Relaxed structures: P63/mmc InGaO3(0001) on Pnma LaGaO3(110)

6 cells of InGaO3(0001) on 1 of LaGaO3(110), with [01-10] along [001]; the film is strained by −4.2% and −4.5% in the plane and +3.9% along its normal. The learned potential PET-MAD placed the film on the substrate, for up to three pairs of terminations. DFT then relaxed up to 6 Å on each side of the interface, with the rest of the substrate held and the rest of the film rigid, and the same atoms of each slab alone.

The interface (36 Ga, 18 In, 18 La and 108 O atoms), relaxed in r2SCAN+rVV10:
180
Lattice="5.5103 0 0 0 9.5152 0 0 0 53.76" pbc="T T F"
O 5.397 8.693 6.742
La 0.134 6.468 7.108
O 2.514 6.509 7.316
O 0.97 4.206 7.447
Ga 0.012 0.022 8.282
Ga 2.568 4.84 8.272
O 4.361 5.676 8.984
O 1.175 1.106 9.203
O 4.014 0.464 9.3
O 3.152 3.285 9.258
La 2.814 7.848 9.28
O 0.387 7.913 9.309
La 0.051 3.336 9.363
O 1.58 5.501 9.765
Ga 2.762 1.634 10.245
Ga 0.005 6.353 10.479
O 3.995 7.277 11.266
O 2.408 0.038 11.514
La 5.508 0.012 11.473
O 1.499 2.657 11.459
O 5.149 4.754 11.541
O 4.237 2.099 11.566
La 2.75 4.775 11.677
O 1.208 7.063 11.854
Ga 0 3.183 12.647
Ga 2.755 7.941 12.647
O 4.277 8.883 13.483
La 2.784 1.526 13.669
O 1.233 4.294 13.723
O 3.137 6.325 13.728
O 0.382 1.625 13.809
O 3.988 3.656 13.814
La 0.028 6.424 13.868
O 1.522 8.583 14.054
Ga 0 0.01 14.889
Ga 2.755 4.767 14.889
O 3.988 0.952 15.725
La 5.482 3.11 15.911
O 1.522 5.878 15.965
O 5.129 7.91 15.97
O 2.374 3.209 16.051
O 4.277 5.24 16.056
La 2.727 8.009 16.11
O 1.233 0.652 16.296
Ga 2.755 1.594 17.132
Ga 0 6.352 17.132
O 4.277 2.536 17.967
La 2.784 4.695 18.153
O 1.233 7.463 18.207
O 3.137 9.494 18.212
O 0.382 4.794 18.293
O 3.988 6.825 18.299
La 0.028 0.078 18.352
O 1.522 2.236 18.538
Ga 0 3.178 19.374
Ga 2.755 7.936 19.374
O 3.988 4.12 20.21
La 5.482 6.279 20.395
O 1.522 9.047 20.449
O 5.129 1.563 20.454
O 2.374 6.378 20.536
O 4.277 8.409 20.541
La 2.727 1.662 20.594
O 1.233 3.821 20.78
Ga 5.507 0.002 21.635
Ga 2.726 4.774 21.604
O 1.248 1.133 22.627
O 4.127 5.76 22.626
O 3.111 3.17 22.692
La 2.758 7.939 22.681
O 3.991 0.518 22.752
La 0.006 3.186 22.75
O 0.35 7.958 22.787
O 1.38 5.335 22.92
Ga 2.732 1.559 23.897
Ga 0.039 6.362 23.858
O 2.305 9.394 24.742
O 1.488 2.755 24.806
O 4.338 2.121 24.905
La 2.779 4.755 24.887
La 5.428 0.017 25.043
O 4.27 7.386 24.998
O 5.17 4.786 25.071
O 1.489 6.779 25.117
Ga 0.03 3.134 25.94
Ga 2.707 7.942 26.024
O 3.202 6.057 27.137
O 1.119 8.462 27.098
O 3.68 9.202 27.101
La 5.488 6.482 27.216
O 0.845 1.699 27.313
O 4.113 3.396 27.443
O 1.123 4.294 27.434
Ga 2.099 0.392 27.742
Ga 2.811 4.554 28.192
Ga 0.114 2.994 28.488
O 2.242 0.101 29.655
O 2.235 3.26 29.75
O 2.272 6.107 29.721
O 5.062 7.769 29.668
O 5.089 1.733 29.828
O 5.016 4.583 29.776
In 4.152 9.444 30.634
In 1.364 7.867 30.733
In 4.089 6.311 30.857
In 1.366 1.537 30.995
In 1.303 4.746 31.021
In 4.045 3.138 31.057
O 3.15 7.937 31.916
O 3.208 1.472 32.01
O 0.395 6.348 32.029
O 0.393 9.436 31.952
O 0.437 3.126 32.082
O 3.182 4.755 32.073
O 1.343 1.548 34.009
Ga 3.177 1.548 34.01
Ga 0.422 3.133 34.01
O 4.098 3.134 34.009
O 1.343 4.72 34.009
Ga 3.177 4.719 34.01
Ga 0.422 6.305 34.01
O 4.098 6.305 34.009
O 1.343 7.891 34.009
Ga 3.177 7.891 34.01
Ga 0.422 9.477 34.01
O 4.098 9.477 34.009
O 3.176 1.544 36.004
O 0.42 3.13 36.004
O 3.176 4.716 36.004
O 0.42 6.302 36.004
O 3.176 7.888 36.004
O 0.42 9.473 36.004
In 1.34 1.544 37.134
In 4.095 3.129 37.134
In 1.34 4.715 37.134
In 4.095 6.301 37.134
In 1.34 7.887 37.134
In 4.095 9.473 37.134
O 5.016 1.543 38.263
O 2.261 3.128 38.263
O 5.016 4.714 38.263
O 2.261 6.3 38.263
O 5.016 7.886 38.263
O 2.261 9.472 38.263
O 1.338 1.542 40.256
Ga 5.015 1.543 40.257
Ga 2.26 3.129 40.257
O 4.093 3.128 40.256
O 1.338 4.714 40.256
Ga 5.015 4.715 40.257
Ga 2.26 6.301 40.257
O 4.093 6.3 40.256
O 1.338 7.886 40.256
Ga 5.015 7.887 40.257
Ga 2.26 9.472 40.257
O 4.093 9.472 40.256
O 5.038 1.542 42.203
O 5.038 4.714 42.203
O 5.038 7.886 42.203
O 2.243 3.128 42.296
O 2.243 6.299 42.296
O 2.243 9.471 42.296
In 4.12 3.128 43.263
In 4.12 6.3 43.263
In 4.12 9.472 43.263
In 1.309 1.542 43.495
In 1.309 4.713 43.495
In 1.309 7.885 43.495
O 3.25 1.545 44.532
O 0.338 3.127 44.503
O 3.25 4.716 44.532
O 0.338 6.299 44.503
O 3.25 7.888 44.532
O 0.338 9.471 44.503
Ga 3.926 1.553 46.242
Ga 3.926 4.725 46.242
Ga 3.926 7.896 46.242
O 4.011 3.139 47.032
O 4.011 6.31 47.032
O 4.011 9.482 47.032

The strained slab of P63/mmc InGaO3(0001) alone (18 Ga, 18 In and 54 O atoms), relaxed in r2SCAN+rVV10:
90
Lattice="5.5103 0 0 0 9.5152 0 0 0 33.6" pbc="T T F"
O 0.965 0.882 7.002
O 0.963 4.054 7.002
O 0.964 7.226 7.002
Ga 0.942 2.469 7.81
Ga 0.941 5.641 7.81
Ga 0.942 8.812 7.81
O 5.124 1.733 9.267
O 2.116 3.006 9.347
O 5.124 4.905 9.268
O 2.116 6.178 9.347
O 5.124 8.077 9.268
O 2.116 9.35 9.347
In 4.059 0.039 10.29
In 4.059 3.211 10.29
In 4.059 6.382 10.29
In 1.311 1.499 10.635
In 1.312 4.671 10.635
In 1.312 7.842 10.635
O 3.216 1.559 11.548
O 3.216 4.73 11.548
O 3.216 7.902 11.548
O 0.33 3.121 11.633
O 0.33 6.293 11.633
O 0.33 9.465 11.633
O 1.32 1.546 13.585
Ga 3.154 1.546 13.585
Ga 0.399 3.132 13.585
O 4.075 3.132 13.585
O 1.32 4.718 13.585
Ga 3.154 4.718 13.585
Ga 0.399 6.304 13.585
O 4.075 6.304 13.585
O 1.32 7.89 13.585
Ga 3.154 7.89 13.585
Ga 0.399 9.476 13.585
O 4.075 9.476 13.585
O 3.153 1.543 15.579
O 0.397 3.129 15.579
O 3.153 4.715 15.579
O 0.397 6.3 15.579
O 3.153 7.886 15.579
O 0.397 9.472 15.579
In 1.317 1.542 16.71
In 4.072 3.128 16.71
In 1.317 4.714 16.71
In 4.072 6.3 16.71
In 1.317 7.886 16.71
In 4.072 9.472 16.71
O 4.993 1.541 17.838
O 2.238 3.127 17.838
O 4.993 4.713 17.838
O 2.238 6.299 17.838
O 4.993 7.885 17.838
O 2.238 9.471 17.838
O 1.315 1.541 19.831
Ga 4.992 1.542 19.833
Ga 2.237 3.128 19.833
O 4.07 3.127 19.831
O 1.315 4.713 19.831
Ga 4.992 4.713 19.833
Ga 2.237 6.299 19.833
O 4.07 6.299 19.831
O 1.315 7.885 19.831
Ga 4.992 7.885 19.833
Ga 2.237 9.471 19.833
O 4.07 9.47 19.831
O 5.015 1.541 21.779
O 5.015 4.713 21.779
O 5.015 7.884 21.779
O 2.22 3.126 21.871
O 2.22 6.298 21.871
O 2.22 9.47 21.871
In 4.096 3.127 22.839
In 4.096 6.299 22.839
In 4.096 9.47 22.839
In 1.286 1.54 23.071
In 1.286 4.712 23.071
In 1.286 7.884 23.071
O 3.227 1.543 24.108
O 0.315 3.126 24.079
O 3.227 4.715 24.108
O 0.315 6.298 24.079
O 3.227 7.887 24.108
O 0.315 9.47 24.079
Ga 3.903 1.552 25.817
Ga 3.903 4.723 25.817
Ga 3.903 7.895 25.817
O 3.988 3.137 26.608
O 3.988 6.309 26.608
O 3.988 9.481 26.608

The interface (36 Ga, 18 In, 18 La and 108 O atoms), relaxed in r2SCAN+rVV10:
180
Lattice="5.5103 0 0 0 9.5152 0 0 0 53.76" pbc="T T F"
O 5.102 1.419 6.849
La 2.829 1.563 6.949
O 1.742 3.719 6.976
O 1.872 9.005 7.063
Ga 0.242 0.059 7.913
Ga 2.757 4.683 8.097
O 4.142 5.788 8.524
O 3.316 3.125 9.042
La 0.157 3.271 8.981
La 2.728 7.884 8.961
O 3.957 0.415 9.059
O 1.26 1.199 9.082
O 0.288 8.027 9.078
O 1.483 5.425 9.277
Ga 5.452 6.349 10.03
Ga 2.823 1.587 10.179
O 4.006 7.24 10.995
O 5.127 4.717 11.129
O 1.574 2.729 11.233
La 5.478 9.436 11.152
O 2.393 0.014 11.295
O 4.303 2.026 11.35
La 2.724 4.856 11.398
O 1.244 6.99 11.492
Ga 0 3.183 12.362
Ga 2.755 7.941 12.362
O 4.277 8.883 13.198
La 2.784 1.526 13.384
O 1.233 4.294 13.438
O 3.137 6.325 13.443
O 0.382 1.625 13.524
O 3.988 3.656 13.529
La 0.028 6.424 13.583
O 1.522 8.583 13.769
Ga 0 0.01 14.605
Ga 2.755 4.767 14.605
O 3.988 0.952 15.44
La 5.482 3.11 15.626
O 1.522 5.878 15.68
O 5.129 7.91 15.685
O 2.374 3.209 15.766
O 4.277 5.24 15.772
La 2.727 8.009 15.825
O 1.233 0.652 16.011
Ga 2.755 1.594 16.847
Ga 0 6.352 16.847
O 4.277 2.536 17.683
La 2.784 4.695 17.868
O 1.233 7.463 17.922
O 3.137 9.494 17.927
O 0.382 4.794 18.008
O 3.988 6.825 18.014
La 0.028 0.078 18.067
O 1.522 2.236 18.253
Ga 0 3.178 19.089
Ga 2.755 7.936 19.089
O 3.988 4.12 19.925
La 5.482 6.279 20.111
O 5.129 1.563 20.169
O 1.522 9.047 20.164
La 2.727 1.662 20.309
O 2.374 6.378 20.251
O 4.277 8.409 20.256
O 1.233 3.821 20.495
Ga 5.487 9.508 21.333
Ga 2.755 4.753 21.367
O 4.29 5.712 22.171
O 3.098 3.075 22.263
La 2.773 7.798 22.34
O 3.916 0.388 22.496
O 1.184 1.019 22.533
La 0.022 3.316 22.506
O 0.363 7.915 22.502
O 1.573 5.424 22.842
Ga 2.764 1.659 23.571
Ga 5.485 6.346 23.635
O 4.438 2.148 24.332
O 4.069 7.418 24.503
La 0.007 9.486 24.51
O 1.582 2.806 24.603
O 5.129 4.77 24.648
O 1.436 7.213 25.005
O 2.531 0.317 25.053
La 2.471 4.949 25.175
Ga 5.343 3.089 25.615
Ga 2.842 8.168 25.783
O 4.887 1.328 26.629
O 3.953 3.848 26.904
O 1.098 3.296 27.029
La 2.616 1.719 27.248
O 0.915 5.751 27.212
O 4.227 8.236 27.173
O 1.324 8.892 27.285
Ga 0.348 7.334 27.6
Ga 5.259 0.199 27.947
Ga 5.418 4.397 27.877
O 0.165 7.471 29.517
O 0.106 1.014 29.555
O 2.865 2.613 29.633
O 0.07 4.256 29.678
O 2.871 5.838 29.67
O 2.93 9.146 29.659
In 3.796 7.449 30.633
In 1.059 2.671 30.752
In 3.738 4.282 30.775
In 1.076 5.874 30.775
In 1.111 9.007 30.788
In 3.793 1.095 30.875
O 1.919 1.115 31.923
O 4.746 2.693 31.875
O 1.93 4.243 31.909
O 4.751 5.881 31.865
O 1.995 7.447 31.9
O 4.769 8.992 31.878
Ga 1.973 1.098 33.883
O 3.807 1.098 33.883
O 1.052 2.684 33.883
Ga 4.729 2.684 33.883
Ga 1.973 4.27 33.883
O 3.807 4.27 33.883
O 1.052 5.856 33.883
Ga 4.729 5.856 33.883
Ga 1.973 7.442 33.883
O 3.807 7.442 33.883
O 1.052 9.028 33.883
Ga 4.729 9.027 33.883
O 1.975 1.095 35.877
O 4.73 2.681 35.877
O 1.975 4.266 35.877
O 4.73 5.852 35.877
O 1.975 7.438 35.877
O 4.73 9.024 35.877
In 3.81 1.094 37.008
In 1.055 2.68 37.008
In 3.81 4.266 37.008
In 1.055 5.852 37.008
In 3.81 7.438 37.008
In 1.055 9.024 37.008
O 0.135 1.093 38.136
O 2.89 2.679 38.136
O 0.135 4.265 38.136
O 2.89 5.851 38.136
O 0.135 7.437 38.136
O 2.89 9.023 38.136
Ga 0.135 1.094 40.131
O 3.812 1.093 40.129
O 1.057 2.679 40.129
Ga 2.891 2.68 40.131
Ga 0.135 4.266 40.131
O 3.812 4.265 40.129
O 1.057 5.851 40.129
Ga 2.891 5.851 40.131
Ga 0.135 7.437 40.131
O 3.812 7.436 40.129
O 1.057 9.022 40.129
Ga 2.891 9.023 40.131
O 2.868 2.679 42.077
O 2.868 5.85 42.077
O 2.868 9.022 42.077
O 0.152 1.093 42.169
O 0.152 4.264 42.169
O 0.152 7.436 42.169
In 3.786 1.093 43.137
In 3.786 4.265 43.137
In 3.786 7.436 43.137
In 1.087 2.678 43.369
In 1.087 5.85 43.369
In 1.087 9.022 43.369
O 2.057 1.092 44.377
O 4.656 2.681 44.406
O 2.057 4.264 44.377
O 4.656 5.853 44.406
O 2.057 7.436 44.377
O 4.656 9.025 44.406
Ga 3.98 2.689 46.115
Ga 3.98 5.861 46.115
Ga 3.98 9.033 46.115
O 3.895 1.103 46.906
O 3.895 4.275 46.906
O 3.895 7.447 46.906

The interface (36 Ga, 18 In, 18 La and 108 O atoms), relaxed in r2SCAN+rVV10:
180
Lattice="5.5103 0 0 0 9.5152 0 0 0 53.76" pbc="T T F"
O 2.406 6.041 6.644
O 4.608 8.413 6.719
La 0.14 6.249 6.776
O 4.757 4.139 6.907
Ga 3.097 4.709 7.699
Ga 5.481 9.45 7.896
O 1.237 1.104 8.539
La 2.917 7.907 8.725
O 4.123 5.893 8.796
La 0.02 3.222 8.946
O 3.028 3.272 8.914
O 0.554 7.936 8.914
O 4.084 0.525 8.997
O 1.294 5.295 9.004
Ga 2.732 1.595 9.848
Ga 0.038 6.351 10.042
O 4.102 7.419 10.855
O 1.475 2.617 11.016
O 2.372 0.034 11.065
La 5.49 0.003 11.072
O 4.228 2.115 11.133
O 5.122 4.748 11.097
La 2.717 4.785 11.106
O 1.328 6.92 11.363
Ga 0 3.183 12.197
Ga 2.755 7.941 12.197
O 4.277 8.883 13.033
La 2.784 1.526 13.219
O 1.233 4.294 13.273
O 3.137 6.325 13.278
O 0.382 1.625 13.359
O 3.988 3.656 13.364
La 0.028 6.424 13.418
O 1.522 8.583 13.604
Ga 0 0.01 14.44
Ga 2.755 4.767 14.44
O 3.988 0.952 15.275
La 5.482 3.11 15.461
O 1.522 5.878 15.515
O 5.129 7.91 15.52
O 2.374 3.209 15.601
O 4.277 5.24 15.606
La 2.727 8.009 15.66
O 1.233 0.652 15.846
Ga 2.755 1.594 16.682
Ga 0 6.352 16.682
O 4.277 2.536 17.517
La 2.784 4.695 17.703
O 0.382 4.794 17.843
O 3.988 6.825 17.849
O 1.233 7.463 17.757
O 3.137 9.494 17.762
La 0.028 0.078 17.902
O 1.522 2.236 18.088
Ga 0 3.178 18.924
Ga 2.755 7.936 18.924
O 3.988 4.12 19.76
La 5.482 6.279 19.946
O 5.129 1.563 20.004
O 1.522 9.047 19.999
La 2.727 1.662 20.145
O 2.374 6.378 20.086
O 4.277 8.409 20.091
O 1.233 3.821 20.33
Ga 2.738 4.789 21.161
Ga 0.012 9.508 21.183
O 4.192 5.816 22.016
O 1.261 1.082 22.235
La 2.8 7.868 22.167
O 3.066 3.17 22.286
La 5.5 3.213 22.309
O 4.014 0.525 22.355
O 0.41 7.981 22.378
O 1.445 5.418 22.473
Ga 2.736 1.576 23.492
Ga 0.041 6.347 23.48
O 5.071 4.642 24.218
La 5.501 0.079 24.427
O 4.236 7.479 24.372
O 1.356 2.575 24.451
La 2.677 4.605 24.476
O 2.353 9.481 24.5
O 4.247 2.107 24.594
O 1.486 6.775 24.824
Ga 2.759 7.947 25.377
Ga 5.417 3.27 25.552
O 1.005 4.481 26.543
O 3.762 4.439 26.619
O 0.078 9.281 27.132
O 3.04 7.864 27.169
O 5.345 2.537 27.437
La 2.277 5.73 27.813
Ga 5.081 4.387 27.884
Ga 4.707 7.927 27.924
O 5.418 6.285 28.152
Ga 0.268 1.092 28.382
O 1.488 0.279 29.696
O 1.672 3.406 29.84
O 4.38 4.634 29.753
O 4.419 8.136 29.822
O 4.571 1.551 29.851
O 1.817 6.431 30.022
In 5.349 6.386 30.729
In 2.624 1.739 30.752
In 5.406 3.231 31.012
In 2.597 8.076 30.974
In 5.362 0.082 31.194
In 2.618 4.826 31.169
O 3.44 0.144 32.076
O 0.855 1.688 32.128
O 3.559 3.19 32.104
O 0.71 4.883 32.113
O 3.625 6.468 32.077
O 0.773 7.971 32.087
Ga 3.537 0.093 34.089
O 5.371 0.094 34.088
Ga 0.782 1.679 34.089
O 2.615 1.679 34.088
Ga 3.537 3.265 34.089
O 5.371 3.265 34.088
Ga 0.782 4.851 34.089
O 2.615 4.851 34.088
Ga 3.537 6.437 34.089
O 5.371 6.437 34.088
Ga 0.782 8.023 34.089
O 2.615 8.023 34.088
O 3.538 0.09 36.083
O 0.783 1.676 36.083
O 3.538 3.262 36.083
O 0.783 4.848 36.083
O 3.538 6.433 36.083
O 0.783 8.019 36.083
In 5.373 0.089 37.213
In 2.618 1.675 37.213
In 5.373 3.261 37.213
In 2.618 4.847 37.213
In 5.373 6.433 37.213
In 2.618 8.019 37.213
O 1.698 0.088 38.342
O 4.453 1.674 38.342
O 1.698 3.26 38.342
O 4.453 4.846 38.342
O 1.698 6.432 38.342
O 4.453 8.018 38.342
Ga 1.699 0.089 40.336
O 5.376 0.088 40.335
O 2.62 1.674 40.335
Ga 4.454 1.675 40.336
Ga 1.699 3.261 40.336
O 5.376 3.26 40.335
O 2.62 4.846 40.335
Ga 4.454 4.847 40.336
Ga 1.699 6.433 40.336
O 5.376 6.432 40.335
O 2.62 8.018 40.335
Ga 4.454 8.018 40.336
O 1.676 0.088 42.283
O 1.676 3.26 42.283
O 1.676 6.431 42.283
O 4.47 1.674 42.375
O 4.47 4.845 42.375
O 4.47 8.017 42.375
In 2.594 1.674 43.342
In 2.594 4.846 43.342
In 2.594 8.018 43.342
In 5.405 0.088 43.575
In 5.405 3.259 43.575
In 5.405 6.431 43.575
O 3.464 0.09 44.612
O 0.865 1.673 44.582
O 3.464 3.262 44.612
O 0.865 4.845 44.582
O 3.464 6.434 44.612
O 0.865 8.017 44.582
Ga 2.788 0.099 46.321
Ga 2.788 3.271 46.321
Ga 2.788 6.442 46.321
O 2.703 1.685 47.111
O 2.703 4.856 47.111
O 2.703 8.028 47.111
